Relaxed structures: I-42d ZnSnAs2(110) on P42/nmc Zn3P2(100)

2 cells of ZnSnAs2(110) on 1 of Zn3P2(100), with [1-10] along [010]; the film is strained by −3.4% and −3.4% in the plane and +2.6% along its normal. The learned potential PET-MAD placed the film on the substrate, for up to three pairs of terminations. DFT then relaxed up to 6 Å on each side of the interface, with the rest of the substrate held and the rest of the film rigid, and the same atoms of each slab alone.

The interface (44 As, 48 P, 22 Sn and 94 Zn atoms), relaxed in r2SCAN+rVV10:
208
Lattice="7.9961 0 0 0 11.3062 0 0 0 60.48" pbc="T T F"
P 1.839 5.68 7.434
P 6.174 5.688 7.44
P 2.176 11.277 7.535
P 5.828 11.275 7.535
Zn 0.004 4.202 7.594
Zn 4.002 1.472 7.82
Zn 4.003 6.363 7.833
Zn 4 9.873 7.811
Zn 0.003 10.644 7.862
Zn 0.013 6.938 8.102
P 0.004 2.759 9.419
P 4.003 2.999 9.528
Zn 2.233 4.597 9.468
Zn 5.778 4.595 9.467
P 4.011 8.226 9.491
Zn 1.818 1.324 9.575
Zn 6.189 1.324 9.574
P 0.014 8.713 9.559
Zn 2.134 9.66 9.684
Zn 5.886 9.661 9.672
Zn 4.002 6.705 11.317
Zn 0.003 7.058 11.339
P 2.069 0.017 11.534
P 5.94 0.014 11.532
Zn 4.005 1.707 11.484
Zn 0.009 3.899 11.474
P 1.908 5.642 11.593
P 6.093 5.642 11.593
Zn 0.008 10.118 11.787
Zn 4.006 10.014 11.858
Zn 1.738 1.206 13.538
Zn 6.259 1.206 13.538
P 0 2.788 13.538
P 3.998 2.774 13.538
Zn 2.259 4.346 13.538
Zn 5.737 4.346 13.538
Zn 1.973 7.309 13.538
Zn 6.023 7.309 13.538
P 3.998 8.427 13.538
P 0 8.518 13.538
Zn 3.998 9.999 15.277
Zn 0 10.1 15.275
Zn 0 3.997 15.511
P 1.969 5.653 15.506
P 6.028 5.653 15.506
P 2.03 0 15.567
P 5.967 0 15.567
Zn 3.998 1.656 15.563
Zn 3.998 6.86 15.798
Zn 0 6.96 15.797
Zn 1.739 1.307 17.536
Zn 6.257 1.307 17.536
P 0 2.879 17.536
P 3.998 2.865 17.536
Zn 2.261 4.447 17.536
Zn 5.736 4.447 17.536
P 3.998 8.441 17.536
P 0 8.532 17.536
Zn 2.025 9.65 17.536
Zn 5.971 9.65 17.536
Zn 3.998 6.86 19.273
Zn 0 6.96 19.275
P 2.03 0 19.504
P 5.967 0 19.504
Zn 3.998 1.656 19.509
Zn 0 3.997 19.561
P 1.969 5.653 19.565
P 6.028 5.653 19.565
Zn 3.998 9.999 19.795
Zn 0 10.1 19.796
Zn 1.738 1.206 21.534
Zn 6.259 1.206 21.534
P 0 2.788 21.534
P 3.998 2.774 21.534
Zn 2.259 4.346 21.534
Zn 5.737 4.346 21.534
Zn 1.973 7.309 21.534
Zn 6.023 7.309 21.534
P 3.998 8.427 21.534
P 0 8.518 21.534
Zn 3.998 9.999 23.273
Zn 0 10.1 23.271
Zn 0 3.997 23.507
P 1.969 5.653 23.502
P 6.028 5.653 23.502
P 2.03 0 23.563
P 5.967 0 23.563
Zn 3.998 1.656 23.559
Zn 3.998 6.86 23.794
Zn 0 6.96 23.793
Zn 1.735 1.309 25.519
Zn 6.271 1.304 25.51
P 0 2.89 25.55
Zn 2.224 4.404 25.499
Zn 5.709 4.423 25.486
P 0.01 8.507 25.534
P 4.001 8.489 25.511
P 3.989 2.842 25.561
Zn 2.002 9.663 25.561
Zn 6.009 9.653 25.559
Zn 3.952 6.853 27.162
P 5.997 5.715 27.449
Zn 7.966 7.083 27.413
P 2.047 0.028 27.493
P 5.999 0.026 27.497
Zn 4.032 1.602 27.522
Zn 7.844 4.092 27.53
P 1.945 5.683 27.486
Zn 4.021 10.002 27.782
Zn 0.027 10.201 28.001
Zn 2.312 3.981 28.963
Zn 5.42 4.428 29.25
Zn 6.15 1.304 29.536
P 0.051 2.782 29.49
P 4.018 8.396 29.467
P 0.037 8.456 29.505
Zn 1.868 1.202 29.584
P 4.029 2.619 29.73
Zn 1.999 7.247 29.66
Zn 6.053 7.325 29.763
As 2.126 5.582 31.486
As 5.883 5.624 31.538
Zn 0.071 9.65 31.549
Sn 3.938 9.817 31.548
As 6.153 11.162 31.492
Sn 7.978 4.137 31.638
As 1.842 11.257 31.612
Zn 4.017 4.066 31.752
As 7.863 8.31 33.579
Zn 1.965 1.165 33.672
Sn 6.023 1.23 33.694
As 3.871 2.639 33.664
Sn 2.021 6.921 33.733
Zn 5.943 6.857 33.688
As 0.123 2.712 33.809
As 4.113 8.404 33.752
As 6.085 5.512 35.708
As 2.082 11.153 35.717
Sn 3.99 4.039 35.837
Zn 7.99 4.061 35.82
Zn 3.997 9.707 35.805
Sn 7.977 9.673 35.805
As 1.897 5.522 35.917
As 5.895 11.175 35.908
As 7.89 2.692 37.83
As 3.892 8.345 37.83
Sn 1.988 1.207 37.931
Zn 5.993 1.224 37.933
Zn 1.995 6.877 37.933
Sn 5.986 6.861 37.931
As 4.088 2.678 38.034
As 0.09 8.331 38.034
Zn 3.991 4.05 40.049
As 2.086 5.507 39.952
Zn 7.989 9.703 40.049
As 6.085 11.16 39.952
Sn 7.984 4.034 40.057
Sn 3.986 9.687 40.057
As 5.89 5.516 40.155
As 1.892 11.169 40.155
As 3.892 2.692 42.073
As 7.89 8.345 42.073
Zn 1.995 1.224 42.176
Sn 5.986 1.207 42.174
Sn 1.988 6.861 42.174
Zn 5.993 6.877 42.176
As 0.09 2.678 42.277
As 4.088 8.331 42.277
As 6.085 5.507 44.195
As 2.086 11.16 44.195
Sn 3.986 4.034 44.3
Zn 7.989 4.05 44.292
Zn 3.991 9.703 44.292
Sn 7.984 9.687 44.3
As 1.892 5.516 44.398
As 5.89 11.169 44.398
As 7.89 2.692 46.316
As 3.892 8.345 46.316
Sn 1.988 1.207 46.417
Zn 5.993 1.224 46.419
Zn 1.995 6.877 46.419
Sn 5.986 6.861 46.417
As 4.088 2.678 46.52
As 0.09 8.331 46.52
As 2.095 5.537 48.43
As 6.093 11.19 48.43
Sn 0.004 4.043 48.525
Zn 3.991 4.065 48.499
Sn 4.002 9.696 48.525
Zn 7.989 9.719 48.499
As 5.899 5.527 48.672
As 1.901 11.18 48.672
As 3.838 2.674 50.503
As 7.836 8.327 50.503
Sn 5.975 1.241 50.677
As 0.12 2.673 50.722
Sn 1.977 6.894 50.677
As 4.118 8.326 50.722
Zn 1.992 1.12 50.833
Zn 5.99 6.773 50.833
Zn 7.928 4.465 52.304
Zn 3.93 10.118 52.304
Sn 4.07 4.456 52.354
Sn 0.072 10.109 52.354
As 5.919 0.05 53.006
As 1.921 5.703 53.006
As 2.081 0.097 53.08
As 6.079 5.75 53.08

The strained slab of I-42d ZnSnAs2(110) alone (44 As, 22 Sn and 22 Zn atoms), relaxed in r2SCAN+rVV10:
88
Lattice="7.9961 0 0 0 11.3062 0 0 0 35.84" pbc="T T F"
As 1.881 0.089 6.99
As 5.879 5.742 6.99
As 6.072 0.063 7.088
As 2.074 5.716 7.088
Sn 7.908 4.482 7.738
Sn 3.91 10.135 7.737
Zn 4.036 4.481 7.819
Zn 0.038 10.134 7.819
Zn 2.002 1.086 9.261
Zn 6 6.739 9.261
Sn 6.006 1.267 9.413
As 3.846 2.678 9.382
Sn 2.008 6.92 9.413
As 7.844 8.331 9.382
As 0.17 2.674 9.564
As 4.167 8.328 9.564
As 6.075 5.521 11.425
As 2.076 11.175 11.425
Sn 3.969 4.046 11.586
Zn 7.994 4.07 11.584
As 1.887 5.552 11.643
Zn 3.995 9.723 11.585
Sn 7.967 9.699 11.586
As 5.885 11.205 11.643
As 7.887 2.691 13.576
As 3.889 8.344 13.576
Sn 1.985 1.206 13.678
Zn 5.99 1.223 13.679
Zn 1.992 6.876 13.679
Sn 5.983 6.859 13.678
As 4.085 2.677 13.781
As 0.087 8.33 13.781
As 2.084 5.506 15.698
As 6.082 11.159 15.698
Zn 3.988 4.049 15.796
Sn 7.981 4.033 15.804
Sn 3.983 9.686 15.804
Zn 7.987 9.702 15.796
As 5.887 5.514 15.902
As 1.889 11.168 15.902
As 3.889 2.691 17.819
As 7.887 8.344 17.819
Zn 1.992 1.223 17.922
Sn 5.983 1.206 17.921
Sn 1.985 6.859 17.921
Zn 5.99 6.876 17.922
As 0.087 2.677 18.024
As 4.085 8.33 18.024
As 6.082 5.506 19.941
As 2.084 11.159 19.941
Sn 3.983 4.033 20.047
Zn 7.987 4.049 20.039
Zn 3.988 9.702 20.039
Sn 7.981 9.686 20.047
As 1.889 5.514 20.145
As 5.887 11.168 20.145
As 7.887 2.691 22.062
As 3.889 8.344 22.062
Sn 1.985 1.206 22.164
Zn 5.99 1.223 22.166
Zn 1.992 6.876 22.166
Sn 5.983 6.859 22.164
As 4.085 2.677 22.267
As 0.087 8.33 22.267
Zn 3.988 4.064 24.246
As 2.092 5.536 24.176
Zn 7.986 9.717 24.246
As 6.09 11.189 24.176
Sn 0.001 4.042 24.271
Sn 3.999 9.695 24.271
As 5.896 5.526 24.419
As 1.898 11.179 24.419
As 3.835 2.673 26.25
As 7.833 8.326 26.25
Sn 5.972 1.24 26.424
Sn 1.974 6.893 26.424
As 0.117 2.672 26.469
As 4.115 8.325 26.469
Zn 1.989 1.119 26.58
Zn 5.987 6.772 26.58
Sn 4.067 4.455 28.101
Zn 7.925 4.464 28.051
Sn 0.069 10.108 28.101
Zn 3.927 10.117 28.051
As 5.916 0.049 28.753
As 2.079 0.096 28.827
As 1.918 5.702 28.753
As 6.077 5.749 28.827

The interface (44 As, 48 P, 22 Sn and 94 Zn atoms), relaxed in r2SCAN+rVV10:
208
Lattice="7.9961 0 0 0 11.3062 0 0 0 60.48" pbc="T T F"
P 3.99 2.56 7.332
P 0.003 3.18 7.378
P 4 8.448 7.448
P 0 8.482 7.43
Zn 1.988 7.54 7.858
Zn 6.008 7.536 7.858
Zn 2.529 4.128 8.129
Zn 5.471 4.112 8.132
Zn 1.491 1.637 8.166
Zn 6.547 1.628 8.188
Zn 0.003 10.111 9.037
Zn 3.995 10.134 8.973
Zn 4.008 1.658 9.549
Zn 0.01 4.201 9.579
P 5.988 5.747 9.619
P 2.014 5.752 9.624
Zn 0.001 7.161 9.637
P 2.012 11.27 9.625
P 5.982 11.266 9.627
Zn 4.002 7.196 9.686
P 7.995 2.925 11.548
Zn 1.729 1.329 11.605
Zn 6.274 1.325 11.606
P 3.996 2.827 11.555
Zn 2.301 4.459 11.603
Zn 5.705 4.453 11.601
P 0.005 8.497 11.584
P 4.004 8.492 11.631
Zn 2.005 9.634 11.639
Zn 6.003 9.634 11.643
Zn 3.998 6.86 13.317
Zn 0 6.96 13.319
P 2.03 0 13.549
P 5.967 0 13.549
Zn 3.998 1.656 13.553
Zn 0 3.997 13.605
P 1.969 5.653 13.61
P 6.028 5.653 13.61
Zn 3.998 9.999 13.839
Zn 0 10.1 13.841
Zn 1.738 1.206 15.578
Zn 6.259 1.206 15.578
P 0 2.788 15.578
P 3.998 2.774 15.578
Zn 2.259 4.346 15.578
Zn 5.737 4.346 15.578
Zn 1.973 7.309 15.578
Zn 6.023 7.309 15.578
P 3.998 8.427 15.578
P 0 8.518 15.578
Zn 3.998 9.999 17.317
Zn 0 10.1 17.316
P 1.969 5.653 17.547
P 6.028 5.653 17.547
P 2.03 0 17.608
P 5.967 0 17.608
Zn 3.998 1.656 17.603
Zn 0 3.997 17.551
Zn 3.998 6.86 17.839
Zn 0 6.96 17.837
Zn 1.739 1.307 19.576
Zn 6.257 1.307 19.576
P 0 2.879 19.576
P 3.998 2.865 19.576
Zn 2.261 4.447 19.576
Zn 5.736 4.447 19.576
P 3.998 8.441 19.576
P 0 8.532 19.576
Zn 2.025 9.65 19.576
Zn 5.971 9.65 19.576
Zn 3.998 6.86 21.314
Zn 0 6.96 21.315
P 2.03 0 21.545
P 5.967 0 21.545
Zn 3.998 1.656 21.549
Zn 0 3.997 21.601
P 1.969 5.653 21.605
P 6.028 5.653 21.605
Zn 3.998 9.999 21.835
Zn 0 10.1 21.837
Zn 1.738 1.206 23.574
Zn 6.259 1.206 23.574
P 0 2.788 23.574
P 3.998 2.774 23.574
Zn 2.259 4.346 23.574
Zn 5.737 4.346 23.574
Zn 1.973 7.309 23.574
Zn 6.023 7.309 23.574
P 3.998 8.427 23.574
P 0 8.518 23.574
Zn 4.005 9.968 25.342
Zn 7.971 10.101 25.313
P 6.054 5.647 25.543
P 5.95 0.042 25.632
Zn 3.92 1.604 25.561
Zn 7.949 3.948 25.578
P 1.979 5.627 25.56
P 2.028 11.283 25.58
Zn 4.001 6.834 25.8
Zn 0.03 6.963 25.79
P 0.076 8.653 27.433
Zn 5.999 9.617 27.438
P 4.03 2.862 27.497
Zn 2.147 4.277 27.542
Zn 1.589 1.153 27.566
P 0.01 2.86 27.645
Zn 5.759 4.435 27.596
P 4.053 8.41 27.573
Zn 2.126 9.683 27.637
Zn 6.156 1.342 27.656
Zn 4.051 6.544 29.017
Zn 7.941 6.972 28.98
Zn 3.534 1.863 29.477
P 1.887 5.724 29.5
P 6.139 5.65 29.576
P 6.006 11.236 29.571
P 2.042 11.253 29.602
Zn 7.963 4.055 29.706
Zn 4.023 9.955 29.78
Zn 0.015 10.035 29.875
As 0.205 2.606 31.621
As 3.991 2.893 31.594
As 4.14 8.325 31.603
Sn 5.975 1.283 31.746
Zn 6.053 6.807 31.68
As 7.888 8.388 31.658
Zn 2.206 1.24 31.847
Sn 1.975 6.898 31.756
As 5.885 5.433 33.685
As 1.91 11.059 33.719
Sn 0.019 3.997 33.806
Zn 3.974 3.961 33.805
Zn 0.002 9.58 33.763
Sn 4.059 9.659 33.843
As 2.12 5.47 33.922
As 6.163 11.126 33.897
As 4.118 2.606 35.815
As 0.117 8.271 35.813
Sn 2.012 1.138 35.921
Zn 6.029 1.157 35.919
Zn 2.022 6.824 35.933
Sn 6.024 6.779 35.913
As 7.918 2.632 36.018
As 3.935 8.269 36.028
As 1.924 5.451 37.934
As 5.922 11.104 37.934
Zn 0.027 3.983 38.037
Sn 4.018 3.966 38.036
Sn 0.02 9.619 38.036
Zn 4.025 9.636 38.037
As 6.118 5.436 38.139
As 2.12 11.09 38.139
As 0.118 2.613 40.056
As 4.116 8.266 40.056
Sn 6.016 1.14 40.162
Zn 2.023 1.156 40.154
Sn 2.018 6.793 40.162
Zn 6.021 6.809 40.154
As 3.922 2.621 40.26
As 7.92 8.274 40.26
As 5.922 5.451 42.177
As 1.924 11.104 42.177
Sn 0.02 3.966 42.279
Zn 4.025 3.983 42.28
Zn 0.027 9.636 42.28
Sn 4.018 9.619 42.279
As 2.12 5.436 42.382
As 6.118 11.09 42.382
As 4.116 2.613 44.299
As 0.118 8.266 44.299
Sn 2.018 1.14 44.405
Zn 6.021 1.156 44.397
Zn 2.023 6.809 44.397
Sn 6.016 6.793 44.405
As 7.92 2.621 44.503
As 3.922 8.274 44.503
As 1.924 5.451 46.42
As 5.922 11.104 46.42
Zn 0.027 3.983 46.523
Sn 4.018 3.966 46.522
Sn 0.02 9.619 46.522
Zn 4.025 9.636 46.523
As 6.118 5.436 46.625
As 2.12 11.09 46.625
As 0.127 2.642 48.534
As 4.125 8.295 48.534
Sn 6.032 1.148 48.629
Zn 2.022 1.171 48.604
Sn 2.034 6.801 48.629
Zn 6.021 6.824 48.604
As 3.931 2.633 48.777
As 7.929 8.286 48.777
As 5.867 5.432 50.608
As 1.869 11.085 50.608
Sn 0.009 4 50.782
As 2.15 5.432 50.827
Sn 4.006 9.653 50.782
As 6.148 11.085 50.827
Zn 4.022 3.879 50.938
Zn 0.024 9.532 50.938
Zn 5.96 1.571 52.409
Zn 1.962 7.224 52.409
Sn 2.102 1.561 52.459
Sn 6.1 7.214 52.459
As 7.949 2.809 53.111
As 3.951 8.462 53.111
As 4.111 2.856 53.185
As 0.113 8.509 53.185

The interface (44 As, 48 P, 22 Sn and 94 Zn atoms), relaxed in r2SCAN+rVV10:
208
Lattice="7.9961 0 0 0 11.3062 0 0 0 60.48" pbc="T T F"
P 1.868 5.682 6.59
P 6.143 5.693 6.592
Zn 0.001 4.267 6.72
Zn 4.002 6.515 6.901
Zn 0.012 6.919 7.268
P 0 2.755 8.47
P 4.002 2.763 8.466
P 4.002 8.327 8.481
Zn 2.422 4.658 8.594
Zn 5.589 4.655 8.591
P 0.006 8.652 8.743
Zn 6.054 1.685 8.948
Zn 1.945 1.69 8.953
Zn 2.117 9.416 9.066
Zn 5.89 9.411 9.06
Zn 4.002 6.843 10.316
Zn 0.002 6.969 10.407
P 2.046 0.014 10.591
P 5.97 0.012 10.588
Zn 4.006 1.81 10.626
Zn 0.009 3.934 10.564
P 1.957 5.619 10.723
P 6.043 5.62 10.722
Zn 0.01 10.103 10.932
Zn 4.009 10.144 11.118
Zn 1.738 1.206 12.664
Zn 6.259 1.206 12.664
P 0 2.788 12.664
P 3.998 2.774 12.664
Zn 2.259 4.346 12.664
Zn 5.737 4.346 12.664
Zn 1.973 7.309 12.664
Zn 6.023 7.309 12.664
P 3.998 8.427 12.664
P 0 8.518 12.664
Zn 3.998 9.999 14.404
Zn 0 10.1 14.402
Zn 0 3.997 14.638
P 1.969 5.653 14.633
P 6.028 5.653 14.633
P 2.03 0 14.694
P 5.967 0 14.694
Zn 3.998 1.656 14.689
Zn 3.998 6.86 14.925
Zn 0 6.96 14.923
Zn 1.739 1.307 16.663
Zn 6.257 1.307 16.663
P 0 2.879 16.663
P 3.998 2.865 16.663
Zn 2.261 4.447 16.663
Zn 5.736 4.447 16.663
P 3.998 8.441 16.663
P 0 8.532 16.663
Zn 2.025 9.65 16.663
Zn 5.971 9.65 16.663
Zn 3.998 6.86 18.4
Zn 0 6.96 18.402
P 2.03 0 18.631
P 5.967 0 18.631
Zn 3.998 1.656 18.636
Zn 0 3.997 18.687
P 1.969 5.653 18.692
P 6.028 5.653 18.692
Zn 3.998 9.999 18.921
Zn 0 10.1 18.923
Zn 1.738 1.206 20.66
Zn 6.259 1.206 20.66
P 0 2.788 20.66
P 3.998 2.774 20.66
Zn 2.259 4.346 20.66
Zn 5.737 4.346 20.66
Zn 1.973 7.309 20.66
Zn 6.023 7.309 20.66
P 3.998 8.427 20.66
P 0 8.518 20.66
Zn 3.998 9.999 22.4
Zn 0 10.1 22.398
Zn 0 3.997 22.634
P 1.969 5.653 22.629
P 6.028 5.653 22.629
P 2.03 0 22.69
P 5.967 0 22.69
Zn 3.998 1.656 22.686
Zn 3.998 6.86 22.921
Zn 0 6.96 22.919
Zn 1.739 1.307 24.659
Zn 6.257 1.307 24.659
P 0 2.879 24.659
P 3.998 2.865 24.659
Zn 2.261 4.447 24.659
Zn 5.736 4.447 24.659
P 3.998 8.441 24.659
P 0 8.532 24.659
Zn 2.025 9.65 24.659
Zn 5.971 9.65 24.659
Zn 0.034 7.007 26.466
Zn 3.973 6.966 26.495
P 2.018 0.017 26.627
P 5.986 0.001 26.643
Zn 0.059 4.011 26.64
Zn 3.967 1.656 26.663
P 1.98 5.688 26.708
P 6.02 5.693 26.685
Zn 0.021 10.005 26.928
Zn 3.984 10.037 27.028
Zn 5.916 4.035 28.318
Zn 2.109 4.113 28.436
Zn 6.032 7.5 28.449
Zn 1.425 1.058 28.676
Zn 6.485 1.153 28.663
P 4.001 2.847 28.668
P 0.078 8.426 28.665
P 3.962 8.369 28.659
P 0.018 3.016 28.807
Zn 2.003 7.154 28.896
Zn 3.843 1.403 30.451
Zn 3.958 9.914 30.483
Zn 7.957 9.869 30.554
P 1.963 11.205 30.615
P 5.981 11.214 30.559
Sn 2.024 6.632 31.908
As 0.154 3.011 32.187
As 4.061 8.309 32.329
Zn 1.963 1.409 32.464
As 3.981 2.885 32.46
As 0.134 8.373 32.456
Sn 6.134 1.44 32.585
Zn 6.123 7.244 32.84
As 1.924 11.249 34.437
Sn 0.137 4.097 34.518
As 5.938 5.497 34.484
As 2.152 5.695 34.452
Zn 0.103 9.643 34.486
Sn 4.025 9.746 34.498
Zn 3.946 4.099 34.555
As 6.204 11.147 34.667
Zn 6.083 1.256 36.62
As 4.171 2.733 36.557
Zn 2.095 6.897 36.58
Sn 6.045 6.92 36.647
As 0.186 8.37 36.566
Sn 2.05 1.273 36.656
As 7.958 2.766 36.761
As 3.95 8.416 36.755
As 1.972 5.582 38.665
As 5.97 11.235 38.665
Zn 0.074 4.114 38.768
Sn 4.066 4.097 38.766
Sn 0.068 9.75 38.766
Zn 4.072 9.767 38.768
As 6.165 5.567 38.869
As 2.167 11.22 38.869
As 0.166 2.744 40.787
As 4.164 8.397 40.787
Zn 2.071 1.287 40.885
Sn 6.064 1.271 40.893
Sn 2.066 6.924 40.893
Zn 6.069 6.94 40.885
As 3.97 2.752 40.991
As 7.968 8.405 40.991
As 5.97 5.582 42.908
As 1.972 11.235 42.908
Sn 0.068 4.097 43.009
Zn 4.072 4.114 43.011
Zn 0.074 9.767 43.011
Sn 4.066 9.75 43.009
As 2.167 5.567 43.112
As 6.165 11.22 43.112
As 4.164 2.744 45.03
As 0.166 8.397 45.03
Sn 2.066 1.271 45.136
Zn 6.069 1.287 45.128
Zn 2.071 6.94 45.128
Sn 6.064 6.924 45.136
As 7.968 2.752 45.234
As 3.97 8.405 45.234
As 1.972 5.582 47.151
As 5.97 11.235 47.151
Zn 0.074 4.114 47.254
Sn 4.066 4.097 47.252
Sn 0.068 9.75 47.252
Zn 4.072 9.767 47.254
As 6.165 5.567 47.355
As 2.167 11.22 47.355
Zn 2.07 1.302 49.335
As 0.174 2.773 49.265
Zn 6.068 6.955 49.335
As 4.172 8.426 49.265
Sn 6.08 1.279 49.36
Sn 2.082 6.932 49.36
As 3.979 2.763 49.508
As 7.977 8.417 49.508
As 5.915 5.563 51.339
As 1.917 11.216 51.339
Sn 0.056 4.131 51.513
Sn 4.054 9.784 51.513
As 2.198 5.562 51.558
As 6.196 11.216 51.558
Zn 4.07 4.01 51.669
Zn 0.072 9.663 51.669
Zn 6.007 1.701 53.14
Zn 2.009 7.354 53.14
Sn 2.15 1.692 53.19
Sn 6.148 7.345 53.19
As 0.001 2.94 53.842
As 3.999 8.593 53.842
As 4.159 2.987 53.916
As 0.161 8.64 53.916
